Relaxed point defects in Ge2As2Se5 (P-3m1)

Each is one defect in a periodic cell, named by the atoms that it adds and removes. Nearby atoms may have rearranged, and its site needn't be the most stable one. Unless it was free, the lattice is the bulk crystal's, which may come from another functional.

One Se vacancy (As14Ge14Se34), relaxed in HSE06+D3(BJ):
62
Lattice="-7.5916 -6.5745 0 9.4895 -3.2872 0 0 0 15.4255" pbc="T T T"
Ge 3.729 -4.548 1.744
Ge 7.501 -4.342 1.737
Ge 1.906 -7.752 1.763
Ge -1.834 -7.658 1.763
Ge -3.73 -4.418 1.772
Ge 0.033 -4.424 1.794
Ge 1.946 -1.064 1.781
Se 5.678 -5.52 3.136
Se 0.001 -8.79 3.195
Se -5.656 -5.505 3.233
Se -1.881 -5.487 3.236
Se 1.892 -5.526 3.226
Se 0.077 -2.255 3.253
Se 3.866 -2.172 3.268
As -3.657 -6.844 5.005
As 1.692 -3.37 4.981
As -1.847 -3.298 5.181
As 5.727 -3.343 5.19
As -7.442 -6.488 5.305
As 3.926 -6.662 5.423
Se -1.88 -7.806 6.361
Se -0.038 -4.396 6.358
Se 1.933 -1.2 6.393
Se 3.862 -4.449 6.517
Se 7.671 -4.356 6.525
Se -3.627 -4.36 6.567
As 2.17 -7.768 6.924
Se -5.9 -5.371 8.663
Se -0.02 -8.754 8.939
Se -1.862 -5.551 8.991
Se 1.846 -5.397 8.987
Se 5.713 -5.406 9.03
Se -0.003 -2.116 9.023
Se 3.806 -2.223 9.06
As 1.83 -9.811 10.225
As 0.007 -6.505 10.326
As 5.647 -3.358 10.421
As -3.562 -6.698 10.457
As 3.604 -6.481 10.51
As 1.828 -3.161 10.522
As -2.01 -3.147 10.553
Se -1.956 -7.626 12.058
Se 1.912 -7.59 12.094
Se 0.013 -4.37 12.143
Se 3.79 -4.4 12.077
Se 7.594 -4.378 12.076
Se -3.804 -4.32 12.11
Se 1.917 -1.098 12.16
Ge 1.876 -5.468 13.788
Ge 5.719 -5.52 13.832
Ge -5.741 -5.449 13.791
Ge -1.972 -5.421 13.781
Ge 0.01 -2.236 13.784
Ge 3.696 -2.153 13.822
Ge 0.033 -8.769 13.992
Se -3.804 -6.614 15.32
Se 0.024 -6.574 15.34
Se -1.921 -3.298 15.341
Se 1.854 -3.291 15.331
Se 1.925 -9.835 15.369
Se 3.798 -6.546 15.372
Se 5.775 -3.271 15.392

One Se vacancy (As14Ge14Se34, charge +2), loosely relaxed in r2SCAN+rVV10:
62
Lattice="7.698 6.6667 0 -1.9245 10 0 0 0 15.819" pbc="T T T"
Se 0.041 0.047 0.042
Se 1.904 3.39 0.043
Se 5.78 10.051 0.054
Ge 5.733 12.208 1.602
Ge -0.002 2.191 1.731
Ge 5.664 5.462 1.675
Ge 1.97 12.125 1.691
Ge 1.886 5.466 1.831
Ge 3.855 8.824 1.855
Ge -0.047 8.87 1.875
Se 3.865 11.112 3.231
Se 3.846 4.439 3.264
Se 0.039 4.466 3.298
Se 1.943 7.782 3.339
Se 5.763 7.784 3.323
Se 0.026 11.069 3.272
Se 5.785 14.49 3.315
As 1.828 3.302 5.146
As 3.849 6.517 5.067
As -0.08 6.564 5.106
As 5.749 9.8 5.142
As 1.913 9.894 5.088
As 5.785 16.489 5.076
As 3.809 13.198 5.164
Se 0.027 2.231 6.484
Se 1.938 5.538 6.466
Se 5.799 5.499 6.464
Se 3.897 8.818 6.467
Se 0.078 8.871 6.469
Se 2.006 12.223 6.523
Se 5.784 12.258 6.516
Se -0.065 4.53 9.146
Se 5.847 7.81 9.087
Se 0.039 11.25 9.094
Se 3.563 4.406 9.384
Se 1.925 7.852 9.378
Se 4.035 10.981 9.378
Se 5.807 14.791 9.387
As 0.072 0.292 10.424
As 5.923 9.893 10.423
As 1.709 3.308 10.456
As 3.612 6.472 10.841
As -0.098 6.996 10.816
As 2.214 9.875 10.812
As 3.869 13.328 11.173
Se 1.921 5.626 12.434
Se 5.764 5.589 12.498
Se 3.848 8.929 12.472
Se 0.021 8.951 12.455
Se 2.003 12.329 12.516
Se 5.781 12.325 12.468
Ge 1.899 7.793 13.938
Ge 3.919 4.538 14.061
Ge 3.699 11.118 14.104
Ge 5.825 14.351 14.096
Ge 5.854 7.727 14.343
Ge -0.052 4.35 14.414
Ge -0.088 11.169 14.414
Se -0.005 6.542 15.666
Se 3.999 6.798 15.715
Se 1.831 10.13 15.694
Se 3.863 13.389 15.81

One Se vacancy (As14Ge14Se34), loosely relaxed in r2SCAN+rVV10:
62
Lattice="7.698 6.6667 0 -1.9245 10 0 0 0 15.819" pbc="T T T"
Se 1.926 9.926 0.111
Ge 5.789 5.499 1.257
Ge 0.056 2.363 1.574
Ge 0.093 8.943 1.689
Ge 3.794 9.007 1.651
Ge 1.832 5.522 1.778
Ge 1.96 12.132 1.828
Ge 5.76 12.258 1.867
Se -0.013 4.389 3.191
Se 3.901 11.064 3.248
Se 1.913 7.704 3.28
Se 0.028 11.027 3.274
Se 3.705 4.303 3.495
Se 5.772 7.673 3.474
Se 5.719 14.402 3.471
As -0.154 6.811 5.116
As 1.716 10.01 5.067
As 2.176 3.378 5.17
As 3.663 6.582 5.22
As 4.076 13.398 5.198
As 5.803 9.293 5.318
As 7.233 7.087 5.364
Se 0.105 8.83 6.495
Se 1.856 12.079 6.544
Se 2.003 5.424 6.614
Se 5.731 5.569 6.579
Se 3.803 8.684 6.56
Se 5.829 12.404 6.591
Se -0.025 4.352 9.23
Se 3.893 4.46 9.299
Se 1.906 7.796 9.344
Se 5.779 7.787 9.315
Se -0.088 11.13 9.28
Se 3.862 11.05 9.263
Se 5.799 14.551 9.34
As 1.831 3.364 10.615
As 5.791 10.059 10.602
As 0.054 0.16 10.719
As 3.885 6.71 10.745
As 0.053 6.926 10.727
As 2.082 10.087 10.737
As 3.885 13.573 10.72
Se 0.061 2.237 12.439
Se 3.873 8.878 12.441
Se 1.946 12.206 12.449
Se 5.765 5.519 12.452
Se 1.938 5.567 12.485
Se 0.023 8.868 12.461
Se 5.777 12.192 12.513
Ge 3.941 11.184 13.936
Ge 0.033 11.292 13.973
Ge 3.875 4.526 14.05
Ge 1.889 7.742 14.058
Ge 5.81 14.405 14.135
Ge 0.033 4.527 14.154
Ge 5.777 7.875 14.203
Se 0.054 6.609 15.727
Se 3.911 6.628 15.671
Se 3.862 13.317 15.737
Se 1.91 3.259 15.757
Se 5.77 9.961 15.776
Se 5.759 16.554 15.776

One Se vacancy (As14Ge14Se34, charge +1, atomic moments summing to 0.6 μB), relaxed in r2SCAN+rVV10:
62
Lattice="7.698 6.6667 0 -1.9245 10 0 0 0 15.819" pbc="T T T"
Se 1.88 3.199 0.046
Se -0.041 6.524 0.007
Se 3.832 6.54 -0.002
Se 1.898 9.878 0.048
Se 5.731 9.868 0.005
Se 5.709 16.538 0.047
Ge 1.895 5.563 1.637
Ge 5.802 5.616 1.648
Ge 3.937 8.857 1.64
Ge 1.846 12.215 1.604
Ge 0.037 2.297 1.707
Ge 0.055 8.997 1.658
Ge 5.844 12.31 1.729
Se -0.059 4.382 3.252
Se 5.75 7.635 3.283
Se -0.009 11.03 3.251
Se 3.764 4.312 3.388
Se 1.898 7.654 3.353
Se 3.852 10.984 3.374
Se 5.751 14.356 3.375
As 0.071 6.697 5.039
As 3.868 6.854 4.963
As 5.6 10.131 5.008
As 2.128 3.529 5.092
As 1.851 10.16 5.054
As 3.988 13.4 5.052
As -1.9 10.005 5.515
Se 3.821 8.863 6.444
Se 5.884 5.419 6.54
Se 1.986 5.52 6.495
Se -0.016 8.776 6.525
Se 5.727 12.093 6.469
Se 1.873 12.197 6.502
Se -0.058 4.384 9.299
Se 3.823 4.428 9.331
Se 1.87 7.77 9.325
Se 5.745 7.774 9.311
Se -0.067 11.119 9.321
Se 3.81 11.069 9.317
Se 5.75 14.42 9.324
As 0.057 0.189 10.739
As 1.994 3.459 10.729
As 0.025 6.831 10.708
As 3.899 6.838 10.729
As 1.982 10.13 10.717
As 5.827 10.146 10.679
As 3.9 13.501 10.695
Se 0.005 2.156 12.522
Se 1.904 5.51 12.525
Se 5.75 5.492 12.51
Se -0.029 8.827 12.52
Se 3.815 8.827 12.504
Se 1.901 12.179 12.496
Se 5.762 12.176 12.536
Ge 0.054 11.186 14.033
Ge 3.918 4.501 14.095
Ge 0.017 4.555 14.067
Ge 1.966 7.84 14.078
Ge 5.804 7.839 14.142
Ge 5.765 14.489 14.128
Ge 3.919 11.205 14.153
Se 3.813 13.207 15.774

One Se vacancy (As14Ge14Se34, charge +2), relaxed in HSE06:
62
Lattice="7.698 6.6667 0 -1.9245 10 0 0 0 15.819" pbc="T T T"
Se 3.863 6.606 0.002
Se 1.912 3.203 0.086
Se 5.766 9.978 0.148
Se 5.709 16.544 0.092
Ge 5.861 12.22 1.417
Ge 5.778 5.649 1.64
Ge 3.972 8.864 1.64
Ge 0.028 8.955 1.579
Ge 0.026 2.39 1.693
Ge 1.895 5.522 1.714
Ge 1.815 12.22 1.661
Se 0.006 4.425 3.224
Se 5.706 7.668 3.277
Se 0.099 10.997 3.273
Se 3.74 4.285 3.395
Se 1.908 7.646 3.454
Se 3.872 10.997 3.454
Se 5.745 14.536 3.602
As 3.897 6.875 4.903
As 1.882 10.211 4.913
As 2.064 3.545 5.002
As 0.213 6.676 5.131
As 5.523 10.123 5.091
As 3.915 13.291 5.266
As 5.808 16.237 5.297
Se 3.91 8.808 6.429
Se 1.859 12.227 6.446
Se 1.984 5.502 6.49
Se 0.067 8.679 6.543
Se 5.863 5.338 6.609
Se 5.632 12.045 6.577
Se 0.003 4.354 9.324
Se 3.817 4.361 9.29
Se 5.732 14.333 9.3
Se 1.895 7.859 9.387
Se 5.74 7.852 9.365
Se -0.061 11.134 9.387
Se 3.778 11.109 9.377
As 3.855 13.343 10.546
As 1.973 3.457 10.637
As 3.84 6.958 10.731
As 5.919 10.13 10.749
As -0.003 0.252 10.771
As -0.045 6.916 10.76
As 1.893 10.159 10.787
Se -0.028 2.139 12.45
Se 1.92 5.536 12.52
Se -0.03 8.845 12.457
Se 3.824 8.821 12.454
Se 5.807 12.206 12.516
Se 5.748 5.561 12.597
Se 1.905 12.18 12.571
Ge 0.05 4.598 13.99
Ge 5.762 7.724 14.004
Ge 1.938 7.853 14.007
Ge 3.882 4.602 14.078
Ge 3.889 11.28 14.054
Ge 0.115 11.168 14.156
Ge 5.689 14.51 14.182
Se 3.867 13.217 15.709
Se 0.013 6.505 15.76
Se 1.856 9.895 15.811

One Se vacancy (As14Ge14Se34, charge +1, atomic moments summing to 0.5 μB), relaxed in HSE06:
62
Lattice="7.698 6.6667 0 -1.9245 10 0 0 0 15.819" pbc="T T T"
Se 1.883 3.197 0.041
Se 1.896 9.861 0.031
Se 5.744 9.859 0.008
Se 5.726 16.524 0.056
Ge 0.007 2.366 1.613
Ge 5.817 5.596 1.637
Ge 3.97 8.841 1.601
Ge 0.061 8.991 1.568
Ge 1.811 12.229 1.636
Ge 1.893 5.523 1.659
Ge 5.845 12.319 1.716
Se -0.041 4.401 3.157
Se 3.753 4.301 3.332
Se 5.742 7.627 3.291
Se 0.036 11.003 3.255
Se 1.931 7.625 3.398
Se 3.853 10.965 3.355
Se 5.771 14.342 3.372
As 3.932 6.888 4.863
As 1.803 10.231 4.936
As 2.132 3.517 5.016
As 5.507 10.107 5.011
As 4.111 13.391 5.017
As 0.211 6.64 5.063
As -1.811 9.897 5.633
Se 3.91 8.831 6.381
Se 5.673 12.063 6.441
Se 1.759 12.191 6.418
Se 5.972 5.338 6.526
Se 1.949 5.46 6.475
Se 0.09 8.686 6.52
Se -0.066 4.373 9.34
Se 3.806 4.423 9.366
Se 1.871 7.799 9.41
Se 5.734 7.806 9.417
Se -0.055 11.118 9.417
Se 3.794 11.073 9.377
Se 5.736 14.425 9.387
As 1.945 3.512 10.724
As 5.795 10.138 10.685
As 3.858 13.548 10.734
As 0.041 0.236 10.813
As -0.014 6.908 10.777
As 3.846 6.911 10.806
As 1.952 10.163 10.766
Se 0 2.152 12.537
Se 1.895 5.516 12.522
Se 5.74 5.497 12.523
Se -0.036 8.826 12.52
Se 3.82 8.82 12.525
Se 1.888 12.178 12.524
Se 5.754 12.19 12.543
Ge 0.003 4.603 14.043
Ge 0.049 11.181 14.05
Ge 3.912 4.539 14.093
Ge 1.944 7.838 14.102
Ge 5.786 7.831 14.134
Ge 3.885 11.27 14.1
Ge 5.727 14.469 14.167
Se 3.812 13.223 15.74
Se -0.046 6.528 15.802
Se 3.853 6.542 15.806

One Se vacancy (As14Ge14Se34), relaxed in HSE06:
62
Lattice="7.698 6.6667 0 -1.9245 10 0 0 0 15.819" pbc="T T T"
Se 5.773 9.96 0.027
Se 1.934 9.957 0.159
Ge 5.787 5.463 1.252
Ge 0.066 2.391 1.555
Ge 0.167 8.941 1.71
Ge 3.813 9.068 1.661
Ge 1.977 12.115 1.789
Ge 1.847 5.53 1.875
Ge 5.777 12.257 1.883
Se -0.007 4.421 3.199
Se 3.917 11.104 3.241
Se 1.906 7.71 3.314
Se 0.061 11.034 3.297
Se 3.693 4.309 3.518
Se 5.781 7.687 3.453
Se 5.736 14.404 3.502
As -0.122 6.84 5.122
As 1.668 10.074 5.065
As 2.182 3.405 5.166
As 3.691 6.585 5.23
As 4.155 13.45 5.183
As 7.239 7.151 5.319
As 5.801 9.278 5.282
Se 5.783 5.611 6.517
Se 3.825 8.65 6.526
Se 0.117 8.843 6.465
Se 1.787 12.085 6.538
Se 2.042 5.455 6.602
Se 5.849 12.466 6.581
Se -0.101 4.27 9.195
Se 3.978 4.553 9.305
Se 5.747 7.75 9.323
Se 3.871 10.956 9.266
Se -0.223 11.113 9.258
Se 1.928 7.798 9.384
Se 5.824 14.595 9.37
As 5.755 9.995 10.523
As 1.612 3.194 10.599
As 0.031 0.081 10.665
As 3.891 6.634 10.696
As 0.027 6.981 10.773
As 2.218 9.939 10.804
As 3.791 13.65 10.765
Se 0.112 2.279 12.385
Se 5.725 5.5 12.42
Se 0.015 8.822 12.426
Se 3.862 8.893 12.385
Se 1.925 5.569 12.525
Se 1.958 12.223 12.472
Se 5.765 12.198 12.548
Ge 3.901 11.194 13.91
Ge 3.854 4.499 14.04
Ge 1.873 7.683 14.024
Ge 0.048 11.344 13.984
Ge 0.023 4.563 14.096
Ge 5.823 14.329 14.165
Ge 5.793 7.832 14.41
Se 1.92 3.243 15.735
Se 0.062 6.64 15.705
Se 3.931 6.659 15.684
Se 3.872 13.319 15.732
Se 5.733 16.578 15.815

One Se vacancy (As14Ge14Se34), relaxed in r2SCAN+D4:
62
Lattice="-7.6955 -6.6645 0 9.6193 -3.3322 0 -17.3148 -3.3322 15.8955" pbc="T T T"
Ge -5.837 -7.794 1.642
Ge -1.691 -7.705 1.75
Ge -3.886 -4.667 1.72
Ge -0.103 -4.301 1.679
Ge -1.899 -0.989 1.803
Ge 2.049 -7.79 1.924
Ge 3.856 -4.405 1.921
Se -1.883 -5.541 3.084
Se 0.006 -2.201 3.139
Se -5.739 -5.632 3.21
Se -3.907 -8.863 3.287
Se 0.097 -8.824 3.265
Se -3.762 -2.08 3.325
Se 2.005 -5.588 3.379
As -5.537 -9.615 5.057
As -11.332 -6.92 5.055
As -6.083 -3.153 5.246
As -3.659 -6.575 5.436
As -1.915 -3.387 5.389
As -0.034 -6.468 5.629
Se -13.412 -7.688 6.389
Se -9.602 -7.885 6.46
Se -5.564 -7.659 6.469
Se -1.842 -7.682 6.742
Se -3.766 -4.459 6.674
Se -0.068 -4.283 6.749
As -7.756 -4.138 6.937
Se -7.676 -2.612 8.799
Se -5.669 -5.577 9.237
Se -11.615 -8.904 9.266
Se -7.648 -8.791 9.341
Se -13.489 -5.624 9.297
Se -9.78 -5.749 9.39
Se -1.926 -5.616 9.437
As -13.518 -10.087 10.33
As -11.721 -6.817 10.682
As -15.413 -6.378 10.711
As -3.875 -6.537 10.764
As -7.969 -6.818 10.859
As -9.815 -3.541 10.949
As -9.649 -10.207 10.972
Se -11.56 -11.163 12.362
Se -15.393 -4.578 12.376
Se -17.415 -7.846 12.484
Se -9.617 -7.848 12.458
Se -11.523 -4.454 12.482
Se -15.448 -11.122 12.559
Se -13.51 -7.86 12.631
Ge -15.423 -9.025 14.094
Ge -9.642 -5.565 14.134
Ge -13.521 -5.756 14.186
Ge -17.312 -5.631 14.247
Ge -19.228 -8.881 14.273
Ge -11.666 -8.839 14.26
Ge -13.5 -12.206 14.368
Se -17.386 -10.103 15.722
Se -13.543 -9.995 15.667
Se -11.555 -6.773 15.713
Se -15.349 -6.661 15.714
Se -7.655 -6.689 15.741
Se -21.205 -9.918 15.823
Se -19.129 -6.683 15.789

Hg in place of one As atom (As13Ge14HgSe35, charge -1), relaxed in r2SCAN+rVV10:
63
Lattice="7.698 6.6667 0 -1.9245 10 0 0 0 15.819" pbc="T T T"
Se 5.738 16.553 0.02
Ge 1.971 5.595 1.593
Ge 5.758 12.372 1.641
Ge 0.051 2.217 1.71
Ge 5.812 5.631 1.696
Ge 3.956 8.903 1.722
Ge -0.028 8.953 1.651
Ge 1.86 12.145 1.753
Se 5.743 14.381 3.223
Se -0.009 4.34 3.326
Se 3.796 4.325 3.299
Se 1.929 7.661 3.263
Se 5.788 7.669 3.258
Se -0.035 11.014 3.254
Se 3.822 10.991 3.275
As 1.844 3.464 4.934
As 3.823 6.686 4.978
As 0.059 6.771 5.036
As 2.067 10.035 5.067
As 3.772 13.312 5.089
As 5.875 10.094 5.166
Hg 7.666 6.668 5.846
Se 1.947 5.52 6.377
Se 3.839 8.769 6.455
Se 2.01 12.067 6.465
Se 5.795 12.173 6.483
Se -0.023 2.501 6.621
Se 5.508 5.289 6.571
Se 0.213 8.663 6.563
Se 5.732 7.729 9.249
Se 3.776 4.43 9.339
Se 1.93 7.718 9.331
Se -0.053 11.075 9.274
Se 3.824 11.116 9.332
Se 5.712 14.449 9.304
Se -0.035 4.51 9.377
As 0.044 0.13 10.642
As 3.913 6.815 10.664
As 3.92 13.523 10.742
As 1.948 3.54 10.775
As 0.11 6.809 10.776
As 1.957 10.194 10.752
As 5.78 10.239 10.754
Se -0.031 2.184 12.512
Se 1.895 5.515 12.478
Se 5.768 5.49 12.531
Se 3.823 8.85 12.491
Se -0.006 8.857 12.508
Se 1.897 12.175 12.485
Se 5.754 12.182 12.497
Ge 5.803 7.91 14.04
Ge 1.921 7.905 14.116
Ge 0.037 11.192 14.085
Ge 5.769 14.519 14.133
Ge 0.024 4.47 14.153
Ge 3.911 4.52 14.163
Ge 3.872 11.16 14.166
Se 1.891 3.215 15.794
Se 3.807 6.547 15.79
Se -0.025 6.557 15.817
Se 1.897 9.905 15.775
Se 5.736 9.887 15.76
Se 3.84 13.238 15.759

Li in place of one Ge atom (As32Ge31LiSe80, charge -1), relaxed in r2SCAN+rVV10:
144
Lattice="15.396 0 0 7.698 13.3334 0 0 0 15.819" pbc="T T T"
Se 3.847 -0.001 0.001
Se 7.691 -0.001 0.003
Se 1.914 3.313 0.031
Se 5.775 3.328 0.008
Se 9.608 3.325 0.005
Se 13.467 3.309 0.003
Se 3.849 6.665 0.01
Se 7.69 6.668 0.017
Se 11.542 6.657 0.012
Se 15.392 6.658 0.002
Se 9.62 10.005 0.013
Se 13.469 9.994 0.002
Se 17.313 9.995 0.001
Se 21.157 10.004 0.005
Ge 3.76 2.196 1.678
Ge 7.644 2.194 1.668
Ge 11.545 2.202 1.665
Li 15.351 2.192 1.652
Ge 5.727 5.529 1.705
Ge 9.571 5.534 1.7
Ge 13.425 5.537 1.705
Ge 17.266 5.507 1.693
Ge 7.664 8.84 1.697
Ge 19.193 8.847 1.691
Ge 11.499 8.856 1.708
Ge 15.345 8.854 1.661
Ge 9.585 12.195 1.711
Ge 13.41 12.194 1.669
Ge 17.276 12.194 1.668
Ge 21.135 12.201 1.671
Se 1.887 1.123 3.289
Se 5.753 1.109 3.294
Se 9.601 1.104 3.295
Se 13.476 1.137 3.281
Se 3.823 4.441 3.302
Se 7.674 4.443 3.299
Se 11.523 4.436 3.297
Se 15.376 4.437 3.307
Se 5.753 7.769 3.294
Se 9.593 7.773 3.278
Se 13.446 7.752 3.266
Se 17.302 7.774 3.282
Se 7.67 11.114 3.296
Se 11.505 11.118 3.262
Se 15.374 11.112 3.291
Se 19.231 11.111 3.283
As 13.359 3.218 5.01
As 17.19 3.272 5.048
As 15.284 6.551 5.011
As 11.41 13.322 5.009
As 15.29 13.304 5.038
As 19.113 13.283 5.009
As 22.963 13.279 5.03
As 5.659 3.288 5.069
As 9.521 3.29 5.079
As 7.593 6.62 5.067
As 11.488 6.616 5.092
As 19.118 6.626 5.066
As 9.527 9.975 5.088
As 13.412 9.994 5.136
As 17.192 9.977 5.066
As 21.052 9.97 5.083
Se 3.803 2.203 6.446
Se 11.513 2.194 6.439
Se 15.345 2.202 6.443
Se 17.268 5.545 6.45
Se 13.44 5.571 6.449
Se 9.593 12.214 6.442
Se 17.29 12.221 6.444
Se 21.131 12.211 6.445
Se 7.659 2.211 6.462
Se 9.602 5.543 6.466
Se 5.739 5.552 6.46
Se 7.674 8.885 6.463
Se 11.525 8.89 6.481
Se 15.347 8.924 6.463
Se 19.197 8.89 6.463
Se 13.429 12.2 6.453
Se 1.951 1.113 9.367
Se 5.797 1.09 9.364
Se 9.65 1.113 9.361
Se 13.504 1.106 9.374
Se 3.882 4.446 9.357
Se 7.727 4.412 9.372
Se 11.559 4.46 9.355
Se 15.419 4.451 9.375
Se 5.791 7.781 9.364
Se 9.662 7.781 9.389
Se 13.498 7.792 9.357
Se 17.328 7.782 9.361
Se 7.732 11.091 9.361
Se 11.581 11.106 9.369
Se 15.425 11.12 9.354
Se 19.268 11.106 9.366
As 7.805 0.025 10.734
As 9.707 3.362 10.741
As 3.986 6.711 10.737
As 11.61 6.715 10.725
As 13.564 10.027 10.734
As 17.445 10.036 10.743
As 0.11 0.039 10.755
As 3.963 0.034 10.78
As 11.673 0.045 10.796
As 2.051 3.372 10.759
As 5.911 3.374 10.76
As 13.583 3.382 10.774
As 15.507 6.701 10.775
As 5.885 10.014 10.751
As 9.726 10.02 10.767
As 7.8 6.695 10.9
Se 3.855 2.217 12.542
Se 7.709 2.225 12.53
Se 11.559 2.212 12.531
Se 15.409 2.215 12.516
Se 17.324 5.544 12.542
Se 5.796 5.554 12.512
Se 9.621 5.566 12.521
Se 7.714 8.853 12.51
Se 11.56 8.886 12.538
Se 15.408 8.88 12.547
Se 19.26 8.882 12.531
Se 9.635 12.223 12.549
Se 13.482 12.225 12.536
Se 17.333 12.219 12.535
Se 21.179 12.216 12.529
Se 13.498 5.533 12.555
Ge 1.962 1.132 14.141
Ge 5.813 1.127 14.133
Ge 9.677 1.131 14.129
Ge 13.521 1.129 14.149
Ge 7.741 4.454 14.145
Ge 15.43 4.469 14.106
Ge 13.525 7.795 14.144
Ge 17.357 7.8 14.13
Ge 11.577 11.135 14.131
Ge 15.443 11.13 14.142
Ge 19.295 11.137 14.125
Ge 3.843 4.435 14.227
Ge 11.646 4.42 14.235
Ge 5.811 7.804 14.163
Ge 9.673 7.796 14.152
Ge 7.74 11.204 14.246
Se 15.377 0.007 15.805
Se 19.232 13.33 15.817

Mg in place of one As atom (As13Ge14MgSe35, charge -1), loosely relaxed in r2SCAN+rVV10:
63
Lattice="7.698 6.6667 0 -1.9245 10 0 0 0 15.819" pbc="T T T"
Ge 0.004 2.216 1.692
Ge 1.936 5.546 1.687
Ge 5.783 5.549 1.699
Ge 0.008 8.88 1.701
Ge 3.883 8.89 1.704
Ge 1.928 12.185 1.668
Ge 5.756 12.219 1.699
Se 3.851 11.084 3.235
Se 0.007 4.419 3.277
Se 3.86 4.437 3.281
Se 5.827 7.743 3.302
Se 1.922 7.755 3.27
Se -0.022 11.064 3.311
Se 5.763 14.468 3.307
Mg -1.918 9.974 5.028
As 1.87 3.291 5.07
As 3.87 6.582 5.084
As 0.032 6.7 5.108
As 1.937 9.95 5.091
As 5.822 10.005 5.085
As 3.83 13.346 5.092
Se 0.01 2.255 6.424
Se 5.746 5.481 6.449
Se 0.078 8.841 6.441
Se 1.977 5.54 6.464
Se 3.894 8.861 6.455
Se 1.919 12.172 6.462
Se 5.808 12.219 6.476
Se 5.741 7.785 9.338
Se 5.735 14.477 9.338
Se -0.03 4.493 9.372
Se 3.796 4.457 9.366
Se 1.904 7.782 9.364
Se -0.041 11.129 9.351
Se 3.816 11.133 9.354
As 0.004 0.032 10.752
As 1.923 3.378 10.774
As 0.008 6.701 10.75
As 3.856 6.692 10.754
As 1.923 10.035 10.767
As 5.766 10.035 10.776
As 3.857 13.367 10.768
Se -0.016 2.234 12.51
Se 1.916 5.561 12.509
Se 5.769 5.553 12.506
Se 0.002 8.907 12.512
Se 3.848 8.902 12.505
Se 1.925 12.231 12.5
Se 5.767 12.226 12.505
Ge 0.001 4.458 14.149
Ge 3.851 4.473 14.141
Ge 5.773 7.797 14.137
Ge -0.008 11.129 14.142
Ge 3.848 11.133 14.136
Ge 1.913 7.787 14.156
Ge 5.771 14.472 14.153
Se 1.916 3.333 15.788
Se 3.842 6.649 15.791
Se 0 6.671 15.79
Se -1.922 9.992 15.793
Se 1.915 9.997 15.809
Se 5.766 9.985 15.804
Se 3.854 13.325 15.797

Mg in place of one As atom (As13Ge14MgSe35, charge +1), loosely relaxed in r2SCAN+rVV10:
63
Lattice="7.698 6.6667 0 -1.9245 10 0 0 0 15.819" pbc="T T T"
Se 1.851 3.255 0.024
Se 3.782 6.656 0.031
Se 5.686 9.915 0.007
Se 1.84 9.958 0.033
Se 5.681 16.571 0.016
Ge 3.935 8.861 1.522
Ge 0.087 2.276 1.65
Ge 5.86 5.506 1.571
Ge 0.095 8.964 1.637
Ge 5.872 12.15 1.637
Ge 1.957 12.271 1.599
Ge 1.907 5.526 1.789
Se -0.046 4.341 3.244
Se -0.064 11.023 3.236
Se 1.864 7.677 3.345
Se 5.708 7.692 3.287
Se 5.729 14.31 3.32
Se 3.791 4.38 3.378
Se 3.839 11.136 3.418
Mg -1.754 9.817 4.78
As 4.17 13.092 4.946
As 2.194 3.444 5.048
As 3.994 6.869 4.986
As 0.246 6.642 5.117
As 5.728 9.883 5.143
As 1.822 10.057 5.152
Se 2.004 5.44 6.536
Se 0.076 8.744 6.458
Se 3.749 8.925 6.46
Se 5.763 12.032 6.508
Se 1.788 12.134 6.539
Se 5.957 6.208 6.596
Se 7.226 8.272 6.615
Se -0.076 4.382 9.288
Se 3.827 4.458 9.307
Se 3.762 11.114 9.313
Se 5.707 14.444 9.27
Se 1.841 7.833 9.364
Se -0.083 11.139 9.362
Se 5.613 7.88 9.493
As 3.898 13.45 10.632
As 2.023 3.447 10.684
As -0.006 6.851 10.662
As 1.99 10.096 10.705
As 5.874 10.109 10.738
As 0.114 0.184 10.845
As 3.921 6.857 10.89
Se -0.021 2.2 12.514
Se 5.701 5.559 12.529
Se -0.066 8.881 12.493
Se 1.879 12.24 12.536
Se 1.854 5.555 12.578
Se 3.786 8.893 12.567
Se 5.724 12.244 12.573
Ge 3.889 4.503 14.036
Ge 0.036 4.582 14.095
Ge 5.819 7.786 14.142
Ge 0.068 11.211 14.086
Ge 3.939 11.236 14.085
Ge 5.841 14.482 14.13
Ge 1.986 7.805 14.151
Se -0.076 6.583 15.785
Se 3.774 13.302 15.817

Ag in place of one Ge atom (AgAs14Ge13Se35, charge -1), relaxed in r2SCAN+rVV10:
63
Lattice="7.698 6.6667 0 -1.9245 10 0 0 0 15.819" pbc="T T T"
Se 3.856 13.337 0.006
Ag -0.014 2.208 1.719
Ge 1.913 5.526 1.7
Ge 5.793 5.544 1.692
Ge 0.002 8.867 1.682
Ge 3.847 8.859 1.672
Ge 1.938 12.217 1.672
Ge 5.774 12.203 1.678
Se 3.857 4.433 3.288
Se 0.024 4.479 3.324
Se 1.921 7.769 3.281
Se 5.719 7.751 3.324
Se 0.031 11.09 3.326
Se 3.857 11.109 3.266
Se 5.777 14.435 3.267
As 0.03 6.544 5.041
As -1.892 9.99 5.046
As 1.825 9.989 5
As 3.843 13.292 5.042
As 1.932 3.337 5.084
As 3.925 6.672 5.055
As 5.743 9.94 5.068
Se 0.015 2.195 6.444
Se 5.816 5.53 6.438
Se 0.025 8.935 6.435
Se 1.954 12.214 6.439
Se 5.808 12.193 6.447
Se 1.928 5.505 6.489
Se 3.936 8.848 6.454
Se 1.883 7.813 9.339
Se -0.048 4.47 9.357
Se 3.83 4.467 9.353
Se 5.751 7.78 9.368
Se 3.812 11.145 9.361
Se -0.025 11.158 9.369
Se 5.754 14.467 9.361
As 3.872 6.681 10.74
As 1.943 3.329 10.768
As -0.004 6.688 10.751
As 7.672 6.678 10.797
As 1.91 10.023 10.775
As 5.78 10.057 10.766
As 3.85 13.344 10.782
Se 0.011 2.239 12.51
Se 1.921 5.573 12.531
Se 5.788 5.584 12.491
Se 0.001 8.906 12.514
Se 3.844 8.909 12.52
Se 1.916 12.248 12.495
Se 5.775 12.214 12.494
Ge -0.009 4.46 14.131
Ge 1.927 7.79 14.124
Ge 5.755 7.785 14.137
Ge 3.799 4.446 14.156
Ge -0.005 11.124 14.154
Ge 3.886 11.104 14.166
Ge 5.768 14.501 14.184
Se 1.952 3.348 15.8
Se 0.007 6.674 15.813
Se 3.854 6.681 15.802
Se -1.917 9.988 15.786
Se 1.924 10.007 15.801
Se 5.758 10.002 15.79
